Relaxed surfaces of Nb5Re (Cmmm)

Miller indices refer to the conventional cell with roughly a = 4.6 Å, b = 9.8 Å, c = 4.6 Å. A slab's termination, or an adsorbate's site, needn't be the most stable one. Unless it was free, the lattice is the bulk crystal's, which may come from another functional.

A (131) slab (25 Nb and 5 Re atoms), relaxed in r2SCAN:
30
Lattice="6.4998 0 0 -1.568 6.9172 0 0 0 24.0728" pbc="T T F"
Nb 3.256 2.209 7.436
Nb 3.347 6.894 7.419
Nb 0.085 2.195 7.452
Nb 4.938 4.613 7.482
Nb 1.694 4.651 7.494
Re 1.65 0.003 7.636
Nb 1.67 2.327 9.746
Nb 4.918 2.299 9.73
Nb 0.061 4.576 9.714
Re 3.314 4.596 9.695
Nb -1.546 6.864 9.721
Nb 1.714 6.871 9.722
Re 0.038 2.29 12.036
Nb 3.288 2.29 12.036
Nb 1.679 4.561 12.006
Nb 4.935 4.554 11.995
Nb 1.641 0.026 12.077
Nb 4.896 0.019 12.067
Nb 1.658 2.281 14.342
Nb 4.906 2.253 14.327
Nb 0.015 0.004 14.359
Nb 0.054 4.633 14.352
Nb 3.294 4.626 14.351
Re 1.694 6.901 14.378
Re 4.926 4.577 16.436
Nb -0.009 2.385 16.621
Nb 3.32 2.371 16.637
Nb 3.314 6.846 16.579
Nb 0.07 6.884 16.591
Nb 1.661 4.603 16.653

A (001) slab (15 Nb and 3 Re atoms), relaxed in r2SCAN with the first 6 atoms held:
18
Lattice="4.6229 0 0 -2.3114 4.9078 0 0 0 26.2028" pbc="T T F"
Nb 0 0 11.959
Nb 2.311 1.586 11.959
Nb 0 3.322 11.959
Re 2.311 0 14.244
Nb 0 1.595 14.244
Nb 2.311 3.313 14.244
Nb 0 0 7.389
Nb 2.311 1.596 7.458
Nb 0 3.311 7.458
Re 2.311 0 9.639
Nb 0 1.591 9.658
Nb 2.311 3.317 9.658
Nb 0 0 16.541
Nb 2.311 1.61 16.55
Nb 0 3.298 16.55
Re 2.311 0 18.638
Nb 0 1.555 18.815
Nb 2.311 3.353 18.815

A (331) slab (40 Nb and 8 Re atoms), relaxed in r2SCAN:
48
Lattice="5.4249 0 0 -1.9697 14.3312 0 0 0 24.1543" pbc="T T F"
Nb 3.281 1.299 7.545
Nb 2.437 8.322 7.514
Nb 0.133 13.29 7.511
Nb -0.323 3.633 7.575
Nb -1.462 10.909 7.608
Re 1.078 6.024 7.734
Nb 2.451 3.971 8.725
Nb 4.007 6.364 8.736
Nb -0.013 8.765 8.673
Nb 1.428 11.152 8.731
Nb 2.996 13.573 8.702
Re 0.965 1.62 8.808
Nb 3.001 9.174 10.042
Re -0.982 11.571 10.04
Nb 3.949 1.991 10.081
Nb -0.007 4.372 10.081
Nb 1.469 6.78 10.075
Nb 0.454 13.938 10.059
Nb 1.422 2.385 11.428
Re -0.97 7.193 11.404
Nb 0.465 9.574 11.398
Nb 2.021 11.974 11.423
Nb 3.445 14.325 11.433
Nb 3.006 4.783 11.458
Nb 0.449 5.178 12.696
Nb 2.033 7.576 12.726
Nb 3.465 9.967 12.722
Nb -0.535 12.318 12.731
Nb 2.99 0.387 12.756
Re 4.425 2.768 12.75
Nb 0.454 0.787 14.112
Nb 1.986 3.181 14.079
Nb 3.463 5.589 14.074
Nb -0.494 7.969 14.073
Nb 1.032 10.354 14.095
Re 2.467 12.721 14.115
Re 2.49 8.341 15.347
Nb 4.873 3.597 15.419
Nb 1.004 5.99 15.429
Nb 0.057 13.141 15.423
Nb 3.468 1.196 15.482
Nb 3.915 10.719 15.452
Re 2.377 3.937 16.42
Nb 2.947 13.383 16.546
Nb 1.018 1.639 16.64
Nb 3.779 6.328 16.579
Nb 0.174 8.662 16.609
Nb 1.353 11.003 16.643

A (111) slab (25 Nb and 5 Re atoms), relaxed in r2SCAN with the first 10 atoms held:
30
Lattice="5.4249 0 0 -1.9697 6.1942 0 0 0 29.1638" pbc="T T F"
Nb 3.455 2.824 12.519
Re 2.47 5.921 12.519
Nb 2.012 0.68 13.56
Nb 1.035 3.779 13.563
Nb 4.898 1.597 14.562
Nb 3.905 4.692 14.56
Re 2.47 2.55 15.604
Nb 1.485 5.648 15.604
Nb 1.035 0.409 16.648
Nb 0.043 3.504 16.645
Nb 4.041 1.369 7.576
Nb 3.097 4.339 7.563
Nb 1.508 2.232 8.369
Nb 0.54 5.272 8.381
Nb 0.014 0.027 9.395
Re -0.979 3.133 9.415
Nb 3.004 0.962 10.467
Nb 2.001 4.073 10.471
Nb 0.465 1.868 11.489
Nb -0.528 4.988 11.495
Nb 3.921 1.315 17.65
Nb 2.927 4.419 17.648
Nb 1.521 2.281 18.666
Re 0.5 5.356 18.729
Nb 0.059 0.114 19.73
Nb -0.933 3.225 19.739
Nb 2.896 0.996 20.817
Nb 1.896 4.124 20.784
Re 0.655 1.986 21.438
Nb -0.569 5.078 21.644

A (133) slab (40 Nb and 8 Re atoms), relaxed in r2SCAN:
48
Lattice="8.4954 0 0 -2.8248 9.2233 0 0 0 24.0813" pbc="T T F"
Nb 1.009 4.58 7.488
Nb 3.741 9.009 7.546
Nb 1.144 9.164 7.491
Nb 3.818 4.725 7.551
Nb -1.694 9.137 7.598
Re 6.713 4.646 7.73
Nb 0.027 2.257 8.651
Nb 2.786 2.261 8.7
Nb 5.68 2.335 8.709
Nb 5.673 6.848 8.709
Nb 0.085 6.907 8.702
Re 2.835 6.877 8.793
Nb 7.578 0.001 9.995
Nb -0.933 4.56 10.048
Nb 4.698 4.595 10.044
Re -0.909 9.198 10.016
Nb 1.875 9.195 10.027
Nb 1.914 4.605 10.084
Nb 0.917 2.257 11.34
Re 6.618 2.305 11.344
Nb 3.802 2.327 11.41
Nb -1.835 6.943 11.406
Nb 0.955 6.9 11.418
Nb 3.773 6.865 11.421
Nb 5.671 0.039 12.66
Nb 8.489 0.004 12.663
Nb 0.031 4.646 12.742
Re 2.826 4.598 12.737
Nb 5.642 4.576 12.671
Nb -0.041 9.184 12.676
Nb 1.881 2.344 14.034
Nb 4.746 2.308 14.038
Nb 7.53 2.298 13.997
Re -0.967 6.929 14.065
Nb 1.866 6.903 14.086
Nb 4.744 6.931 14.054
Re 6.609 0.026 15.288
Nb 3.771 0.055 15.372
Nb 0.922 4.646 15.43
Nb 3.764 4.569 15.373
Nb 6.658 4.642 15.382
Nb -1.961 9.22 15.38
Re 2.731 2.258 16.351
Nb 5.626 2.179 16.531
Nb -0.182 6.99 16.483
Nb 2.878 7.118 16.535
Nb -0.061 2.323 16.593
Nb 5.475 6.962 16.59

A (151) slab (35 Nb and 7 Re atoms), relaxed in r2SCAN:
42
Lattice="6.4998 0 0 1.7199 9.4916 0 0 0 25.9117" pbc="T T F"
Nb 4.957 6.192 7.604
Nb 1.713 6.258 7.606
Nb 3.358 8.356 7.955
Re 6.59 8.325 8.143
Nb 3.303 1.012 8.45
Nb 6.473 0.992 8.422
Nb 1.655 3.265 9.006
Nb 4.909 3.286 9.022
Nb 6.565 5.528 9.582
Re 3.316 5.583 9.593
Nb 1.714 7.791 10.193
Nb 4.96 7.788 10.183
Nb 1.638 0.571 10.74
Nb 4.881 0.588 10.758
Nb 3.277 2.768 11.229
Re 6.529 2.758 11.224
Nb 1.676 4.966 11.793
Nb 4.929 4.972 11.798
Nb 3.325 7.267 12.46
Nb 6.573 7.266 12.473
Nb 0 0 12.956
Re 3.25 0 12.956
Nb 1.646 2.225 13.438
Nb 4.894 2.225 13.452
Nb 3.29 4.519 14.114
Nb 6.544 4.525 14.119
Re 1.69 6.734 14.688
Nb 4.943 6.724 14.682
Nb 3.339 8.904 15.154
Nb 6.582 8.921 15.172
Nb 3.26 1.704 15.729
Nb 6.506 1.7 15.718
Re 4.904 3.908 16.319
Nb 1.654 3.963 16.33
Nb 3.31 6.206 16.889
Nb 6.565 6.227 16.906
Nb 1.746 8.5 17.49
Nb 4.917 8.479 17.462
Re 1.63 1.167 17.769
Nb 4.862 1.136 17.957
Nb 6.507 3.234 18.306
Nb 3.263 3.3 18.308

A (021) slab (50 Nb and 10 Re atoms), relaxed in r2SCAN:
60
Lattice="7.0927 0 0 3.0131 8.741 0 0 0 31.501" pbc="T T F"
Nb 10.055 8.73 7.722
Nb 5.554 7.887 8.126
Nb 4.008 3.507 8.182
Nb 6.856 2.613 8.558
Nb 8.301 6.828 8.574
Re 2.181 1.66 9.163
Re 3.727 6.088 9.158
Nb 4.805 0.816 9.547
Nb 6.258 5.158 9.596
Nb 1.886 4.238 10.065
Nb 3.345 8.626 10.229
Nb 4.448 3.352 10.704
Nb 5.959 7.737 10.716
Nb 7.023 2.49 11.312
Nb 8.514 6.823 11.309
Nb 2.599 1.57 11.831
Nb 4.093 5.906 11.83
Re 5.15 0.67 12.386
Re 6.68 5.033 12.383
Nb 2.151 4.151 12.998
Nb 3.646 8.521 12.989
Nb 4.817 3.231 13.474
Nb 6.322 7.598 13.482
Nb 7.384 2.345 14.083
Nb 8.892 6.712 14.078
Nb 2.87 1.453 14.654
Nb 4.385 5.827 14.654
Nb 7.041 4.905 15.149
Nb 5.533 0.538 15.151
Re 2.526 4.019 15.75
Re 4.032 8.39 15.75
Nb 6.612 7.5 16.35
Nb 5.104 3.133 16.352
Nb 7.76 2.211 16.847
Nb 9.274 6.585 16.847
Nb 3.253 1.326 17.423
Nb 4.76 5.693 17.418
Nb 5.822 0.44 18.018
Nb 7.328 4.807 18.027
Nb 2.9 3.887 18.503
Nb 4.418 8.258 18.512
Re 5.464 3.006 19.118
Re 6.994 7.369 19.115
Nb 0.958 2.132 19.671
Nb 2.452 6.468 19.67
Nb 3.63 1.216 20.192
Nb 5.121 5.548 20.189
Nb 6.185 0.302 20.785
Nb 7.696 4.686 20.797
Nb 4.72 8.153 21.272
Nb 3.165 3.8 21.436
Nb 5.886 2.88 21.905
Nb 7.34 7.222 21.954
Re 1.325 1.95 22.343
Re 2.87 6.378 22.338
Nb 3.843 1.211 22.927
Nb 5.288 5.426 22.943
Nb 8.136 4.531 23.319
Nb 6.591 0.152 23.375
Nb 5.102 8.049 23.779

A (111) slab (25 Nb and 5 Re atoms), relaxed in r2SCAN:
30
Lattice="5.4249 0 0 -1.9697 6.1942 0 0 0 29.208" pbc="T T F"
Nb 2.287 2.331 7.54
Nb 1.359 5.635 7.539
Nb 0.03 3.425 8.333
Re 1.087 0.329 8.54
Nb 3.977 1.257 9.442
Nb 2.97 4.335 9.423
Nb 1.452 2.17 10.483
Nb 0.466 5.25 10.478
Nb 0.012 0 11.537
Re -0.978 3.119 11.503
Nb 2.022 4.057 12.548
Nb 3.018 0.96 12.566
Nb 0.465 1.876 13.574
Nb -0.522 4.968 13.563
Nb 3.455 2.824 14.604
Re 2.47 5.921 14.604
Nb 2.007 0.68 15.645
Nb 1.02 3.771 15.634
Nb 3.892 4.688 16.642
Nb 4.888 1.59 16.66
Re 2.464 2.529 17.705
Nb 1.474 5.648 17.671
Nb 1.019 0.397 18.73
Nb 0.034 3.477 18.725
Nb 3.941 1.312 19.785
Nb 2.933 4.391 19.766
Re 0.398 5.318 20.668
Nb 1.455 2.223 20.875
Nb 0.126 0.013 21.669
Nb -0.801 3.316 21.668

A (132) slab (30 Nb and 6 Re atoms), relaxed in r2SCAN with the first 12 atoms held:
36
Lattice="7.0927 0 0 -1.1362 8.419 0 0 0 24.3764" pbc="T T F"
Nb 4.794 1.626 10.915
Nb 4.45 4.408 10.888
Nb 4.106 7.19 10.862
Nb 0.368 0.979 11.735
Nb -0.067 3.826 11.778
Re -0.418 6.612 11.756
Nb 2.943 0.397 12.624
Nb 2.599 3.179 12.598
Nb 2.152 6.034 12.651
Re 5.168 2.601 13.493
Nb 4.818 5.387 13.471
Nb 4.383 8.234 13.514
Nb 1.973 1.284 7.621
Nb 1.548 3.981 7.569
Nb 1.282 6.786 7.595
Nb 4.47 0.567 8.248
Nb 4.054 3.492 8.265
Re 3.632 6.235 8.45
Nb 6.692 2.751 9.121
Nb 6.277 5.61 9.123
Nb 5.928 8.412 9.073
Re 2.217 2.189 10.034
Nb 1.846 4.958 10.037
Nb 1.417 7.819 10.054
Nb 0.662 2.019 14.328
Nb 0.298 4.842 14.346
Nb -0.059 7.616 14.332
Re 2.536 7.002 15.209
Nb 3.353 1.346 15.265
Nb 2.918 4.242 15.271
Nb 5.916 0.723 16.126
Nb 5.605 3.536 16.057
Nb 5.057 6.43 16.087
Re 1.012 2.955 16.597
Nb 0.711 5.775 16.765
Nb 1.337 0.225 16.854

A (010) slab (15 Nb and 3 Re atoms), relaxed in r2SCAN:
18
Lattice="4.5691 0 0 0 4.6229 0 0 0 27.7852" pbc="T T F"
Nb 0 0 7.496
Nb 2.285 2.311 7.489
Re 2.285 0 8.941
Nb 0 2.311 8.931
Nb 0 0 10.563
Nb 2.285 2.311 10.555
Nb 2.285 0 12.304
Nb 0 2.311 12.317
Nb 0 0 13.893
Re 2.285 2.311 13.893
Nb 2.285 0 15.482
Nb 0 2.311 15.468
Nb 0 0 17.223
Nb 2.285 2.311 17.23
Re 2.285 0 18.844
Nb 0 2.311 18.854
Nb 0 0 20.29
Nb 2.285 2.311 20.296

A (110) slab (20 Nb and 4 Re atoms), relaxed in r2SCAN with the first 10 atoms held:
24
Lattice="4.5691 0 0 0 5.4249 0 0 0 30.7732" pbc="T T F"
Re 2.285 4.44 12.248
Nb 0 0.45 12.924
Nb 2.285 2.012 13.66
Nb 0 3.455 14.339
Nb 2.285 4.898 15.019
Nb 0 1.035 15.754
Re 2.285 2.47 16.43
Nb 0 3.905 17.106
Nb 2.285 0.043 17.842
Nb 0 1.485 18.521
Nb 0 5.108 7.611
Re 2.285 1.01 8.289
Nb 0 2.427 8.754
Nb 2.285 4 9.385
Nb 0 5.423 10.177
Nb 2.285 1.462 10.842
Nb 0 3.007 11.576
Nb 2.285 2.92 19.189
Nb 0 4.481 19.933
Re 2.285 0.499 20.603
Nb 0 1.917 21.361
Nb 2.285 3.538 21.956
Nb 0 4.861 22.657
Nb 2.285 0.97 23.101

A (132) slab (60 Nb and 12 Re atoms), relaxed in r2SCAN:
72
Lattice="8.4954 0 0 1.8971 14.058 0 0 0 25.249" pbc="T T F"
Nb 8.428 11.831 7.62
Nb 2.924 11.864 7.639
Nb 5.629 11.897 7.579
Nb 1.84 9.512 8.315
Nb 4.802 9.506 8.327
Nb 0.989 2.546 8.36
Nb 3.837 2.641 8.424
Re 7.576 9.579 8.494
Re 6.702 2.51 8.601
Nb 1.063 7.043 9.079
Nb 3.796 6.974 9.143
Nb 4.647 14.047 9.123
Nb 10.387 14.056 9.081
Nb 5.643 0.042 9.157
Nb 6.741 7.116 9.16
Nb 5.671 4.538 9.94
Re 2.864 4.546 10.015
Nb 8.565 4.602 9.958
Re 3.76 11.539 10.06
Nb 6.536 11.55 10.066
Nb 9.442 11.6 10.067
Nb 1.92 2.048 10.883
Nb 4.71 2.041 10.855
Nb 7.564 2.015 10.861
Nb 5.653 9.031 10.922
Nb 8.482 9.022 10.918
Nb 2.85 9.055 10.919
Nb 1.891 6.538 11.697
Nb 4.78 6.573 11.727
Re 7.599 6.575 11.703
Nb 2.804 13.56 11.733
Nb 5.683 13.613 11.816
Re 8.503 13.604 11.756
Nb 3.791 4.028 12.585
Nb 0.976 4.074 12.605
Nb 6.682 4.119 12.613
Nb 4.659 11.027 12.636
Nb 1.87 11.073 12.644
Nb 7.55 11.118 12.664
Nb 5.658 1.533 13.433
Re 2.839 1.543 13.493
Nb 8.537 1.587 13.516
Re 3.742 8.572 13.546
Nb 6.561 8.573 13.522
Nb 9.45 8.609 13.552
Nb 2.859 6.125 14.331
Nb 5.688 6.115 14.327
Nb 8.491 6.092 14.33
Nb 3.777 13.132 14.388
Nb 6.631 13.106 14.394
Nb 9.421 13.099 14.366
Nb 1.899 3.547 15.182
Nb 4.805 3.596 15.183
Re 7.581 3.608 15.189
Re 8.477 10.601 15.234
Nb 2.776 10.544 15.291
Nb 5.67 10.608 15.309
Nb 3.801 1.047 16.092
Nb 6.694 1.1 16.126
Nb 4.6 8.03 16.089
Nb 7.545 8.173 16.106
Nb 0.954 1.091 16.168
Nb 1.783 8.104 16.17
Re 4.639 12.636 16.648
Re 3.765 5.567 16.755
Nb 7.504 12.506 16.824
Nb 1.006 5.635 16.934
Nb 6.539 5.64 16.922
Nb 1.856 12.601 16.889
Nb 2.913 3.316 17.629
Nb 8.417 3.283 17.61
Nb 5.712 3.249 17.67

A (201) slab (25 Nb and 5 Re atoms), relaxed in r2SCAN with the first 12 atoms held:
30
Lattice="7.0927 0 0 0.3008 7.0863 0 0 0 24.0614" pbc="T T F"
Nb 4.082 1.703 10.484
Nb 1.875 4.006 10.484
Re 6.675 6.398 10.484
Nb 1.507 1.444 11.515
Nb 6.301 3.842 11.515
Nb 4.106 6.132 11.515
Nb 6.024 1.185 12.546
Re 3.732 3.577 12.546
Nb 1.439 5.968 12.546
Nb 3.357 1.021 13.578
Nb 1.162 3.311 13.578
Nb 5.957 5.709 13.578
Nb 0.087 0.083 7.527
Nb 4.662 2.264 7.542
Nb 2.46 4.562 7.542
Nb 7.055 4.57 8.393
Nb 4.865 6.855 8.393
Re 2.272 2.178 8.523
Nb 6.715 1.87 9.443
Nb 4.445 4.26 9.374
Nb 2.153 6.63 9.443
Re 0.762 0.731 14.594
Nb 5.568 3.134 14.634
Nb 3.368 5.43 14.634
Nb 5.24 0.404 15.677
Nb 2.901 2.781 15.74
Nb 0.626 5.218 15.677
Re 5.272 5.053 16.38
Nb 2.474 0.239 16.482
Nb 0.344 2.462 16.482

A (112) slab (60 Nb and 12 Re atoms), relaxed in r2SCAN:
72
Lattice="5.4249 0 0 -2.454 19.0622 0 0 0 26.8096" pbc="T T F"
Re -1.397 18.521 7.773
Nb 0.391 4.443 7.931
Nb 1.893 14.061 7.9
Nb 4.166 0.545 8.159
Nb 0.152 10.212 8.177
Nb 3.536 5.692 8.424
Nb -0.403 15.325 8.422
Nb 1.532 1.71 8.743
Nb 3.02 11.311 8.719
Nb 1.023 6.989 9.046
Nb 2.557 16.645 9.055
Re 0.553 12.467 9.418
Re 4.504 2.902 9.482
Nb 3.989 8.297 9.635
Nb -0.007 17.881 9.769
Nb 3.487 13.732 10.031
Nb 2.007 4.156 10.073
Nb 1.527 9.524 10.267
Nb 0.011 0.011 10.487
Nb -0.522 5.358 10.729
Nb 0.955 14.938 10.711
Nb -0.923 10.747 11.008
Nb 3.02 1.24 11.152
Re 2.488 6.596 11.317
Re -1.468 16.141 11.388
Nb 1.951 11.955 11.682
Nb 0.491 2.432 11.795
Nb 0.065 7.832 12.003
Nb 1.541 17.368 12.125
Nb -0.483 13.207 12.404
Nb 3.471 3.673 12.469
Nb 2.937 9.009 12.654
Nb -1.002 18.572 12.803
Nb 1.038 4.913 13.087
Nb 2.512 14.441 13.068
Re 0.495 10.258 13.329
Re 4.446 0.753 13.481
Nb 3.903 6.098 13.723
Nb -0.025 15.632 13.741
Nb 3.489 11.501 14.007
Nb 2.003 2.002 14.156
Nb 1.469 7.338 14.34
Nb 2.969 16.866 14.406
Nb 0.945 12.705 14.685
Nb 4.875 3.179 14.807
Nb -0.975 8.579 15.015
Nb 0.535 18.118 15.128
Re -1.47 13.932 15.421
Re 2.452 4.415 15.493
Nb 1.921 9.771 15.657
Nb 0.439 0.264 15.802
Nb 0.038 5.653 16.08
Nb 1.532 15.135 16.099
Nb -0.495 11 16.323
Nb 3.413 1.487 16.542
Nb 2.933 6.855 16.737
Nb -1.001 16.341 16.779
Nb 2.494 12.193 17.041
Nb 0.952 2.714 17.175
Re 0.436 8.109 17.327
Re 1.934 17.606 17.392
Nb 3.917 4.022 17.764
Nb -0.07 13.428 17.755
Nb 3.409 9.301 18.066
Nb -0.534 18.763 18.091
Nb 1.405 5.319 18.386
Nb 2.89 14.748 18.388
Nb 4.789 0.799 18.632
Nb 0.775 10.466 18.651
Nb 4.55 6.568 18.878
Nb 0.593 16.012 18.91
Re 3.883 11.552 19.036

A (221) slab (60 Nb and 12 Re atoms), relaxed in r2SCAN:
72
Lattice="5.4249 0 0 1.4855 20.0997 0 0 0 26.1887" pbc="T T F"
Re 0.926 1.248 7.807
Nb 3.019 8.822 7.917
Nb 6.569 19.081 7.915
Nb 1.432 6.691 8.115
Nb 4.749 16.738 8.187
Nb 5.559 4.285 8.393
Nb 3.607 14.478 8.394
Nb 4.034 1.899 8.674
Nb 2.103 12.04 8.773
Nb 5.917 9.492 8.931
Nb 3.924 19.556 9.006
Re 4.446 7.145 9.33
Re 2.432 17.221 9.395
Nb 3.027 4.814 9.553
Nb 6.471 14.851 9.583
Nb 4.968 12.504 9.855
Nb 1.459 2.382 9.965
Nb 3.461 10.089 10.16
Nb 5.394 0.013 10.325
Nb 2.002 7.718 10.586
Nb 5.423 17.754 10.626
Nb 0.474 5.32 10.845
Nb 3.918 15.395 10.883
Re 2.501 13.056 11.13
Re 4.453 2.995 11.162
Nb 1.057 10.707 11.441
Nb 2.994 0.617 11.572
Nb 4.907 8.305 11.786
Nb 2.913 18.327 11.889
Nb 3.466 5.901 12.137
Nb 1.469 15.944 12.197
Nb 2.025 3.568 12.491
Nb 5.478 13.616 12.459
Nb 3.942 11.239 12.722
Nb 0.455 1.164 12.795
Re 2.488 8.861 13.044
Re 5.908 18.875 13.144
Nb 1.03 6.471 13.394
Nb 4.453 16.497 13.467
Nb 4.886 4.068 13.698
Nb 2.917 14.119 13.73
Nb 1.502 11.791 13.992
Nb 3.445 1.734 14.052
Nb 5.483 9.408 14.3
Nb 3.489 19.431 14.403
Nb 3.916 7.019 14.617
Nb 1.914 17.028 14.747
Re 2.458 4.64 15.026
Re 5.895 14.679 15.059
Nb 1.011 2.316 15.344
Nb 4.478 12.34 15.305
Nb 2.973 9.981 15.562
Nb 6.394 20.017 15.603
Nb 1.516 7.623 15.863
Nb 4.934 17.646 16.029
Nb 5.451 5.254 16.223
Nb 3.428 15.231 16.333
Nb 3.884 2.822 16.636
Nb 1.925 12.884 16.606
Re 5.964 10.514 16.793
Re 2.464 0.49 16.859
Nb 4.472 8.179 17.183
Nb 2.478 18.243 17.257
Nb 6.293 15.696 17.415
Nb 2.876 5.736 17.515
Nb 1.352 3.35 17.796
Nb 4.789 13.257 17.794
Nb 3.646 10.997 18.001
Nb 5.478 0.945 18.074
Nb 1.827 8.654 18.274
Nb 5.377 18.913 18.272
Re 0.56 6.388 18.382
